Relaxed structures: P42/mnm IrO2(100) on P-421c Pd4S(100)

6 cells of IrO2(100) on 3 of Pd4S(100), with [01-1] along [001]; the film is strained by +2.3% and −0.5% in the plane and −1.3% along its normal. The learned potential PET-MAD placed the film on the substrate, for up to three pairs of terminations. DFT then relaxed up to 6 Å on each side of the interface, with the rest of the substrate held and the rest of the film rigid, and the same atoms of each slab alone.

The interface (36 Ir, 72 O, 60 Pd and 15 S atoms), relaxed in r2SCAN+rVV10:
183
Lattice="0 5.5993 0 -15.4069 0 0 0 0 40.32" pbc="T T F"
S -12.692 3.043 7.161
S -7.556 3.043 7.161
S -2.421 3.043 7.161
Pd -11.534 4.874 8.041
Pd -6.399 4.874 8.041
Pd -1.263 4.874 8.041
Pd -10.922 2.087 8.26
Pd -5.787 2.087 8.26
Pd -0.651 2.087 8.26
Pd -13.486 1.226 8.439
Pd -8.35 1.226 8.439
Pd -3.215 1.226 8.439
Pd -14.101 4.008 8.712
Pd -8.965 4.008 8.712
Pd -3.829 4.008 8.712
S -15.256 0.277 9.578
S -10.12 0.277 9.578
S -4.984 0.277 9.578
Pd -11.864 3.659 10.414
Pd -6.728 3.659 10.414
Pd -1.593 3.659 10.414
Pd -12.016 0.851 10.845
Pd -6.88 0.851 10.845
Pd -1.744 0.851 10.845
Pd -14.608 2.11 10.999
Pd -9.472 2.11 10.999
Pd -4.337 2.11 10.999
Pd -14.33 4.847 11.43
Pd -9.195 4.847 11.43
Pd -4.059 4.847 11.43
S -12.816 2.806 12.272
S -7.68 2.806 12.272
S -2.545 2.806 12.272
Pd -11.463 4.717 12.962
Pd -6.328 4.717 12.962
Pd -1.192 4.717 12.962
Pd -11.029 1.918 13.396
Pd -5.893 1.918 13.396
Pd -0.757 1.918 13.396
Pd -13.596 0.882 13.58
Pd -8.461 0.882 13.58
Pd -3.325 0.882 13.58
Pd -14.042 3.714 13.999
Pd -8.901 3.717 13.973
Pd -3.797 3.698 13.979
S -10.283 0.036 14.725
S -0.013 5.585 14.659
S -5.142 5.537 14.801
Pd -1.369 3.656 15.464
Pd -11.699 3.745 15.582
Pd -6.609 3.575 15.678
Pd -1.716 0.846 15.926
Pd -6.943 0.738 16.006
Pd -12.04 0.931 15.991
Pd -4.4 1.805 16.067
Pd -9.43 1.975 16.105
Pd -14.523 2.295 16.287
Pd -3.963 4.51 16.625
Pd -9.196 4.756 16.571
Pd -14.331 5.168 16.575
S -2.557 2.686 17.256
S -12.572 2.718 17.463
S -7.89 3.017 17.569
Pd -1.293 4.51 18.058
Pd -11.585 4.768 18.169
Pd -5.7 2.781 18.323
Pd -0.67 1.537 18.419
Pd -3.318 0.819 18.472
Pd -8.292 0.863 18.457
Pd -5.814 5.551 18.522
Pd -10.795 1.784 18.577
Pd -14.314 3.76 18.755
Pd -13.51 0.847 18.925
Pd -9.2 3.979 19.206
Pd -3.241 3.219 19.459
O -3.406 5.18 20.208
O -5.979 3.213 20.313
O -10.918 4.993 20.255
O -8.399 1.276 20.44
O -0.697 1.295 20.423
O -13.519 3.069 20.441
Ir -5.229 4.94 21.016
Ir -10.286 1.142 21.053
Ir -2.571 1.191 21.096
Ir -7.766 3.026 21.106
Ir -12.816 4.852 21.061
Ir -15.383 3.003 21.15
O -12.111 0.962 21.809
O -4.441 1.007 21.816
O -7.015 4.723 21.843
O -9.583 2.82 21.879
O -1.829 2.879 21.866
O -14.646 4.718 21.857
O -9.536 0.001 22.519
O -1.822 0.005 22.499
O -6.944 1.865 22.506
O -12.09 3.739 22.527
O -4.408 3.77 22.479
O -14.664 1.88 22.559
Ir -7.716 0.204 23.293
Ir -0.007 0.194 23.295
Ir -12.837 2.053 23.289
Ir -5.15 2.08 23.277
Ir -10.288 3.929 23.304
Ir -2.594 3.956 23.292
O -13.613 0.4 24.121
O -5.914 0.42 24.122
O -11.049 2.269 24.126
O -3.352 2.289 24.113
O -8.483 4.145 24.125
O -0.785 4.143 24.124
O -0.79 1.346 24.674
O -8.487 1.351 24.678
O -13.614 3.202 24.682
O -5.918 3.22 24.673
O -11.053 5.082 24.683
O -3.362 5.096 24.674
Ir -10.278 1.126 25.511
Ir -2.578 1.133 25.505
Ir -7.71 2.994 25.507
Ir -0.008 2.991 25.506
Ir -12.845 4.856 25.509
Ir -5.146 4.864 25.506
O -12.064 0.897 26.353
O -4.361 0.897 26.353
O -9.496 2.763 26.353
O -1.793 2.763 26.353
O -14.632 4.63 26.353
O -6.929 4.63 26.353
O -14.632 1.832 26.866
O -6.928 1.832 26.866
O -12.064 3.698 26.866
O -4.36 3.698 26.866
O -9.496 5.565 26.866
O -1.793 5.565 26.866
Ir -7.712 0.198 27.713
Ir -0.009 0.198 27.713
Ir -12.848 2.064 27.713
Ir -5.145 2.064 27.713
Ir -10.28 3.931 27.713
Ir -2.577 3.931 27.713
O -13.638 0.434 28.583
O -5.934 0.434 28.583
O -11.07 2.301 28.583
O -3.367 2.301 28.583
O -8.502 4.167 28.583
O -0.799 4.167 28.583
O -8.501 1.372 29.061
O -0.798 1.372 29.061
O -13.637 3.239 29.061
O -5.934 3.239 29.061
O -11.069 5.105 29.061
O -3.366 5.105 29.061
Ir -10.278 1.135 29.935
Ir -2.575 1.135 29.935
Ir -7.71 3.002 29.935
Ir -0.007 3.002 29.935
Ir -12.846 4.868 29.935
Ir -5.142 4.868 29.935
O -12.045 0.883 30.824
O -4.341 0.883 30.824
O -9.477 2.75 30.824
O -1.774 2.75 30.824
O -14.613 4.616 30.824
O -6.909 4.616 30.824
O -14.623 1.851 31.284
O -6.92 1.851 31.284
O -12.056 3.718 31.284
O -4.352 3.718 31.284
O -9.488 5.584 31.284
O -1.784 5.584 31.284
Ir -15.379 0.181 32.138
Ir -7.675 0.181 32.138
Ir -12.811 2.048 32.138
Ir -5.107 2.048 32.138
Ir -10.243 3.914 32.138
Ir -2.539 3.914 32.138
O -13.794 0.687 33.145
O -6.09 0.687 33.145
O -11.226 2.553 33.145
O -3.522 2.553 33.145
O -8.658 4.42 33.145
O -0.955 4.42 33.145

The strained slab of P42/mnm IrO2(100) alone (36 Ir and 72 O atoms), relaxed in r2SCAN+rVV10:
108
Lattice="0 5.5993 0 -15.4069 0 0 0 0 26.88" pbc="T T F"
O -8.574 1.495 7.002
O -0.871 1.496 7.003
O -13.71 3.362 7.003
O -6.006 3.362 7.002
O -11.142 5.229 7.003
O -3.439 5.228 7.002
Ir -10.253 1.118 7.924
Ir -2.55 1.118 7.924
Ir -15.389 2.985 7.924
Ir -7.685 2.985 7.924
Ir -12.821 4.851 7.924
Ir -5.117 4.851 7.924
O -12.083 0.939 8.735
O -4.38 0.939 8.735
O -9.515 2.806 8.735
O -1.812 2.806 8.735
O -14.651 4.672 8.735
O -6.947 4.672 8.735
O -14.654 1.854 9.291
O -6.951 1.854 9.29
O -12.086 3.72 9.291
O -4.383 3.72 9.291
O -9.518 5.587 9.291
O -1.815 5.587 9.291
Ir -7.719 0.201 10.121
Ir -0.016 0.201 10.121
Ir -12.855 2.067 10.121
Ir -5.152 2.067 10.121
Ir -10.287 3.934 10.121
Ir -2.584 3.934 10.121
O -13.639 0.432 10.975
O -5.935 0.432 10.975
O -11.071 2.299 10.974
O -3.368 2.299 10.975
O -8.503 4.165 10.975
O -0.8 4.165 10.975
O -8.51 1.372 11.489
O -0.807 1.373 11.489
O -13.646 3.239 11.489
O -5.942 3.239 11.489
O -11.078 5.105 11.489
O -3.375 5.105 11.489
Ir -10.291 1.136 12.341
Ir -2.587 1.136 12.341
Ir -7.723 3.003 12.341
Ir -0.02 3.003 12.341
Ir -12.859 4.869 12.341
Ir -5.155 4.869 12.341
O -12.075 0.905 13.187
O -4.372 0.905 13.187
O -9.507 2.771 13.187
O -1.804 2.771 13.187
O -14.643 4.638 13.187
O -6.939 4.638 13.187
O -14.643 1.84 13.699
O -6.939 1.84 13.699
O -12.075 3.706 13.699
O -4.371 3.706 13.699
O -9.507 5.573 13.699
O -1.803 5.573 13.699
Ir -7.723 0.205 14.546
Ir -0.02 0.205 14.546
Ir -12.859 2.072 14.546
Ir -5.155 2.072 14.546
Ir -10.291 3.938 14.546
Ir -2.588 3.938 14.546
O -13.649 0.442 15.416
O -5.945 0.442 15.416
O -11.081 2.308 15.416
O -3.377 2.308 15.416
O -8.513 4.175 15.416
O -0.81 4.175 15.416
O -8.512 1.38 15.894
O -0.809 1.38 15.894
O -13.648 3.247 15.894
O -5.944 3.247 15.894
O -11.08 5.113 15.894
O -3.377 5.113 15.894
Ir -10.289 1.143 16.768
Ir -2.586 1.143 16.768
Ir -7.721 3.01 16.768
Ir -0.018 3.01 16.768
Ir -12.857 4.876 16.768
Ir -5.153 4.876 16.768
O -12.056 0.891 17.657
O -4.352 0.891 17.657
O -9.488 2.758 17.657
O -1.785 2.758 17.657
O -14.624 4.624 17.657
O -6.92 4.624 17.657
O -14.634 1.859 18.117
O -6.931 1.859 18.117
O -12.067 3.726 18.117
O -4.363 3.726 18.117
O -9.499 5.592 18.117
O -1.795 5.592 18.117
Ir -15.389 0.189 18.971
Ir -7.686 0.189 18.971
Ir -12.822 2.056 18.971
Ir -5.118 2.056 18.971
Ir -10.254 3.922 18.971
Ir -2.55 3.922 18.971
O -13.805 0.695 19.978
O -6.101 0.695 19.978
O -11.237 2.561 19.978
O -3.533 2.561 19.978
O -8.669 4.428 19.978
O -0.966 4.428 19.978

The interface (36 Ir, 72 O, 60 Pd and 15 S atoms), relaxed in r2SCAN+rVV10:
183
Lattice="0 5.5993 0 -15.4069 0 0 0 0 40.32" pbc="T T F"
Pd -12.019 5.065 7.26
Pd -6.883 5.065 7.26
Pd -1.748 5.065 7.26
Pd -11.274 2.45 7.662
Pd -6.139 2.45 7.662
Pd -1.003 2.45 7.662
Pd -14.446 4.241 7.956
Pd -9.311 4.241 7.956
Pd -4.175 4.241 7.956
Pd -13.738 1.624 8.071
Pd -8.602 1.624 8.071
Pd -3.467 1.624 8.071
S -10.489 0.487 8.484
S -5.353 0.487 8.484
S -0.218 0.487 8.484
Pd -12.291 3.959 9.68
Pd -7.155 3.959 9.68
Pd -2.02 3.959 9.68
Pd -12.051 1.111 10.158
Pd -6.916 1.111 10.158
Pd -1.78 1.111 10.158
Pd -14.85 2.837 10.431
Pd -9.715 2.837 10.431
Pd -4.579 2.837 10.431
Pd -14.605 5.594 10.496
Pd -9.469 5.594 10.496
Pd -4.334 5.594 10.496
S -12.851 2.82 11.554
S -7.715 2.82 11.554
S -2.579 2.82 11.554
Pd -11.463 4.717 12.233
Pd -6.328 4.717 12.233
Pd -1.192 4.717 12.233
Pd -11.029 1.918 12.667
Pd -5.893 1.918 12.667
Pd -0.757 1.918 12.667
Pd -13.596 0.882 12.851
Pd -8.461 0.882 12.851
Pd -3.325 0.882 12.851
Pd -14.031 3.682 13.286
Pd -8.895 3.682 13.286
Pd -3.76 3.682 13.286
S -10.292 0.045 14.019
S -5.101 5.553 14.01
S -0.014 5.58 14.04
Pd -11.68 3.648 14.745
Pd -1.475 3.565 14.784
Pd -6.62 3.37 14.941
Pd -6.968 0.507 15.17
Pd -12.122 0.853 15.216
Pd -1.822 0.696 15.349
Pd -4.282 1.844 15.281
Pd -9.438 1.949 15.405
Pd -14.745 1.837 15.483
Pd -14.324 4.639 15.885
Pd -9.233 4.769 15.909
Pd -4.186 4.666 15.956
S -12.888 2.713 16.481
S -2.55 2.601 16.63
S -7.92 3.107 16.815
Pd -5.968 1.942 17.286
Pd -11.709 4.643 17.309
Pd -1.365 4.436 17.4
Pd -11.132 1.873 17.747
Pd -0.828 1.685 17.945
Pd -8.486 1.055 17.959
Pd -6.673 4.636 18.034
Pd -3.488 0.432 18.301
Pd -3.849 3.216 18.383
Pd -13.991 3.573 18.384
Pd -13.59 0.869 18.49
S -10.204 5.41 18.673
S -0.066 5.235 19.019
S -5.574 0.755 19.114
Pd -9.117 3.546 19.259
O -5.249 3.605 19.973
O -10.686 0.155 20.228
O -8.022 1.923 20.165
O -2.854 0.067 20.253
O -0.36 2.013 20.314
O -13.132 3.735 20.261
Ir -6.122 2.007 20.876
Ir -13.88 2.051 20.942
Ir -8.741 0.229 21.01
Ir -1 0.237 20.96
Ir -11.298 3.903 20.981
Ir -3.58 3.959 20.987
O -12.016 2.196 21.692
O -4.313 2.244 21.734
O -14.6 0.404 21.772
O -6.932 0.378 21.759
O -1.765 4.128 21.758
O -9.512 4.17 21.846
O -6.912 3.227 22.319
O -1.796 1.334 22.421
O -9.496 1.383 22.377
O -14.607 3.197 22.42
O -12.079 5.079 22.381
O -4.359 5.087 22.379
Ir -11.298 1.148 23.167
Ir -3.603 1.157 23.178
Ir -8.716 3.02 23.18
Ir -1.031 3.016 23.173
Ir -13.87 4.883 23.182
Ir -6.165 4.87 23.172
O -13.09 0.935 24.009
O -5.396 0.928 24.01
O -10.52 2.794 24.018
O -2.831 2.808 24.007
O -7.944 4.657 24.023
O -0.259 4.669 24.01
O -7.941 1.854 24.539
O -5.384 3.721 24.543
O -10.525 0 24.556
O -2.826 0 24.557
O -0.256 1.866 24.558
O -13.089 3.729 24.553
Ir -8.732 0.222 25.387
Ir -1.033 0.223 25.389
Ir -13.87 2.088 25.388
Ir -6.164 2.085 25.386
Ir -11.301 3.954 25.389
Ir -3.6 3.955 25.387
O -14.653 0.453 26.234
O -6.949 0.453 26.234
O -12.085 2.319 26.234
O -4.382 2.319 26.234
O -9.517 4.186 26.234
O -1.814 4.186 26.234
O -9.518 1.385 26.746
O -1.814 1.385 26.746
O -14.653 3.251 26.746
O -6.95 3.251 26.746
O -12.085 5.117 26.746
O -4.382 5.117 26.746
Ir -11.301 1.152 27.594
Ir -3.598 1.152 27.594
Ir -8.733 3.019 27.594
Ir -1.03 3.019 27.594
Ir -13.869 4.885 27.594
Ir -6.166 4.885 27.594
O -13.079 0.916 28.464
O -5.376 0.916 28.464
O -10.511 2.782 28.464
O -2.808 2.782 28.464
O -7.943 4.649 28.464
O -0.24 4.649 28.464
O -7.944 1.844 28.942
O -0.241 1.844 28.942
O -13.08 3.711 28.942
O -5.377 3.711 28.942
O -10.512 5.577 28.942
O -2.809 5.577 28.942
Ir -8.736 0.214 29.816
Ir -1.032 0.214 29.816
Ir -13.871 2.081 29.816
Ir -6.168 2.081 29.816
Ir -11.303 3.947 29.816
Ir -3.6 3.947 29.816
O -14.672 0.466 30.705
O -6.969 0.466 30.705
O -12.104 2.333 30.705
O -4.401 2.333 30.705
O -9.537 4.199 30.705
O -1.833 4.199 30.705
O -9.526 1.365 31.165
O -1.822 1.365 31.165
O -14.661 3.231 31.165
O -6.958 3.231 31.165
O -12.094 5.098 31.165
O -4.39 5.098 31.165
Ir -11.338 1.169 32.019
Ir -3.635 1.169 32.019
Ir -8.771 3.035 32.019
Ir -1.067 3.035 32.019
Ir -13.906 4.901 32.019
Ir -6.203 4.901 32.019
O -12.923 0.663 33.026
O -5.22 0.663 33.026
O -10.355 2.529 33.026
O -2.652 2.529 33.026
O -7.788 4.396 33.026
O -0.084 4.396 33.026
